Relaxed surfaces of GeCu2Zn3Ni2 (R-3m)

Miller indices refer to the conventional cell with roughly a = 4.1 Å, c = 20.0 Å. A slab's termination, or an adsorbate's site, needn't be the most stable one. Unless it was free, the lattice is the bulk crystal's, which may come from another functional.

A (01-18) slab (8 Cu, 4 Ge, 8 Ni and 12 Zn atoms), relaxed in RPBE:
32
Lattice="4.1701 0 0 0 11.8769 0 0 0 20.62" pbc="T T F"
Zn 2.085 0.22 6.927
Zn 2.085 5.965 7.005
Zn 2.085 9.221 6.988
Ge 2.085 2.981 7.05
Cu 0 7.554 7.101
Cu 0 10.716 7.09
Ni 0 4.318 7.326
Ni 0 1.684 7.434
Cu 2.085 7.663 9.037
Cu 2.085 4.472 9.142
Zn 0 9.119 9.088
Zn 0 6.074 9.185
Ge 0 0.169 9.308
Ni 2.085 1.581 9.316
Ni 2.085 10.674 9.398
Zn 0 3.1 9.532
Zn 2.085 6.175 11.088
Ni 0 10.479 11.222
Ni 0 7.695 11.304
Ge 2.085 9.106 11.312
Zn 2.085 3.201 11.435
Zn 2.085 0.157 11.532
Cu 0 4.803 11.478
Cu 0 1.612 11.583
Ni 2.085 7.592 13.186
Ni 2.085 4.957 13.294
Cu 2.085 1.722 13.519
Cu 2.085 10.437 13.53
Zn 0 0.054 13.632
Zn 0 3.31 13.615
Ge 0 6.295 13.57
Zn 0 9.056 13.693

A (01-18) slab with H added as an adsorbate (16 Cu, 8 Ge, 1 H, 16 Ni and 24 Zn atoms), relaxed in RPBE with the first 32 atoms held:
65
Lattice="8.3402 0 0 0 11.8769 0 0 0 20.62" pbc="T T F"
Zn 2.085 0.22 5.677
Zn 6.255 0.22 5.677
Zn 2.085 9.221 5.738
Zn 6.255 9.221 5.738
Ge 2.085 2.981 5.8
Ge 6.255 2.981 5.8
Zn 2.085 5.965 5.755
Zn 6.255 5.965 5.755
Cu 0 10.716 5.84
Cu 4.17 10.716 5.84
Cu 0 7.554 5.851
Cu 4.17 7.554 5.851
Ni 0 4.318 6.076
Ni 4.17 4.318 6.076
Ni 0 1.684 6.184
Ni 4.17 1.684 6.184
Cu 2.085 7.663 7.787
Cu 6.255 7.663 7.787
Zn 0 9.119 7.838
Zn 4.17 9.119 7.838
Cu 2.085 4.472 7.892
Cu 6.255 4.472 7.892
Zn 0 6.074 7.935
Zn 4.17 6.074 7.935
Ge 0 0.169 8.058
Ge 4.17 0.169 8.058
Ni 2.085 1.581 8.066
Ni 6.255 1.581 8.066
Ni 2.085 10.674 8.148
Ni 6.255 10.674 8.148
Zn 0 3.1 8.282
Zn 4.17 3.1 8.282
Zn 6.265 6.177 9.827
Zn 2.094 6.13 9.864
Ni 0.016 7.695 10.046
Ni 4.174 7.696 10.042
Ni 0.029 10.492 9.978
Ni 4.157 10.49 9.975
Zn 2.09 3.217 10.098
Ge 2.093 9.083 10.055
Ge 6.263 9.12 10.05
Zn 6.261 3.187 10.202
Cu 4.193 4.778 10.241
Cu 8.338 4.782 10.247
Zn 2.093 0.193 10.34
Zn 6.267 0.173 10.25
Cu 0.021 1.66 10.389
Cu 4.17 1.656 10.376
Ni 2.096 7.532 11.931
Ni 6.272 7.613 11.915
Ni 6.256 5.004 12.049
Ni 2.095 4.822 12.143
Cu 6.256 1.598 12.307
Cu 2.081 1.918 12.288
Ge 0.017 6.284 12.324
Ge 4.179 6.301 12.31
Cu 2.095 10.375 12.269
Cu 6.269 10.482 12.263
Zn 4.132 0.049 12.375
Zn 0.058 0.054 12.386
Zn 4.325 3.316 12.418
Zn 8.195 3.321 12.404
Zn 4.201 9.059 12.423
Zn 8.336 9.054 12.423
H 2.4 3.489 13.081

A (01-18) slab with H added as an adsorbate (16 Cu, 8 Ge, 1 H, 16 Ni and 24 Zn atoms), relaxed in RPBE with the first 32 atoms held:
65
Lattice="8.3402 0 0 0 11.8769 0 0 0 20.62" pbc="T T F"
Zn 2.085 0.22 5.677
Zn 6.255 0.22 5.677
Zn 2.085 9.221 5.738
Zn 6.255 9.221 5.738
Ge 2.085 2.981 5.8
Ge 6.255 2.981 5.8
Zn 2.085 5.965 5.755
Zn 6.255 5.965 5.755
Cu 0 10.716 5.84
Cu 4.17 10.716 5.84
Cu 0 7.554 5.851
Cu 4.17 7.554 5.851
Ni 0 4.318 6.076
Ni 4.17 4.318 6.076
Ni 0 1.684 6.184
Ni 4.17 1.684 6.184
Cu 2.085 7.663 7.787
Cu 6.255 7.663 7.787
Zn 0 9.119 7.838
Zn 4.17 9.119 7.838
Cu 2.085 4.472 7.892
Cu 6.255 4.472 7.892
Zn 0 6.074 7.935
Zn 4.17 6.074 7.935
Ge 0 0.169 8.058
Ge 4.17 0.169 8.058
Ni 2.085 1.581 8.066
Ni 6.255 1.581 8.066
Ni 2.085 10.674 8.148
Ni 6.255 10.674 8.148
Zn 0 3.1 8.282
Zn 4.17 3.1 8.282
Zn 2.056 6.185 9.834
Zn 6.213 6.168 9.839
Ni 4.122 7.703 10.032
Ni 8.312 7.696 10.018
Ge 6.229 9.08 10.021
Ni 4.166 10.485 9.984
Ni 8.304 10.514 10.023
Ge 2.051 9.158 10.121
Zn 2.078 0.162 10.225
Zn 2.036 3.166 10.239
Zn 6.233 3.214 10.152
Cu 4.118 4.784 10.219
Cu 8.313 4.812 10.206
Zn 6.206 0.174 10.311
Cu 8.308 1.579 10.308
Cu 4.127 1.651 10.389
Ni 2.038 7.595 11.933
Ni 6.198 7.588 11.922
Ni 6.202 4.934 12.044
Ni 2.03 4.982 12.045
Cu 6.218 10.311 12.24
Zn 4.256 0.031 12.348
Cu 2.036 1.583 12.331
Cu 6.184 1.875 12.274
Zn 8.335 3.312 12.321
Ge 4.125 6.298 12.3
Ge 8.28 6.291 12.305
Zn 8.141 0.087 12.381
Zn 4.054 3.333 12.388
Zn 8.333 9.036 12.395
Zn 4.065 9.079 12.428
Cu 2.011 10.59 12.4
H 1.493 0.168 13.243

A (01-18) slab with H added as an adsorbate (16 Cu, 8 Ge, 1 H, 16 Ni and 24 Zn atoms), relaxed in RPBE with the first 32 atoms held:
65
Lattice="8.3402 0 0 0 11.8769 0 0 0 20.62" pbc="T T F"
Zn 2.085 0.22 5.677
Zn 6.255 0.22 5.677
Zn 2.085 9.221 5.738
Zn 6.255 9.221 5.738
Ge 2.085 2.981 5.8
Ge 6.255 2.981 5.8
Zn 2.085 5.965 5.755
Zn 6.255 5.965 5.755
Cu 0 10.716 5.84
Cu 4.17 10.716 5.84
Cu 0 7.554 5.851
Cu 4.17 7.554 5.851
Ni 0 4.318 6.076
Ni 4.17 4.318 6.076
Ni 0 1.684 6.184
Ni 4.17 1.684 6.184
Cu 2.085 7.663 7.787
Cu 6.255 7.663 7.787
Zn 0 9.119 7.838
Zn 4.17 9.119 7.838
Cu 2.085 4.472 7.892
Cu 6.255 4.472 7.892
Zn 0 6.074 7.935
Zn 4.17 6.074 7.935
Ge 0 0.169 8.058
Ge 4.17 0.169 8.058
Ni 2.085 1.581 8.066
Ni 6.255 1.581 8.066
Ni 2.085 10.674 8.148
Ni 6.255 10.674 8.148
Zn 0 3.1 8.282
Zn 4.17 3.1 8.282
Zn 2.07 6.181 9.829
Zn 6.24 6.166 9.845
Ni 4.146 10.463 9.946
Ni 4.16 7.684 10.038
Ni 8.322 7.708 10.046
Ge 2.065 9.093 10.032
Ni 8.314 10.512 10.012
Ge 6.236 9.099 10.056
Cu 8.253 1.537 10.214
Zn 2.008 3.175 10.206
Zn 6.249 3.203 10.176
Cu 4.139 4.773 10.213
Cu 8.33 4.803 10.245
Zn 2.078 0.183 10.303
Zn 6.149 0.171 10.306
Cu 4.089 1.72 10.45
Ni 2.079 7.607 11.934
Ni 6.251 7.585 11.939
Ni 2.057 4.987 12.031
Ni 6.261 4.939 12.066
Cu 2.077 10.376 12.241
Cu 6.127 1.78 12.25
Zn 8.316 3.278 12.337
Ge 4.165 6.292 12.291
Ge 8.332 6.309 12.329
Cu 6.261 10.42 12.287
Zn 8.338 0.053 12.357
Cu 2.091 1.726 12.37
Zn 4.119 3.403 12.43
Zn 4.177 9.047 12.448
Zn 4.149 11.875 12.358
Zn 8.329 9.043 12.468
H 0.703 1.691 13.282
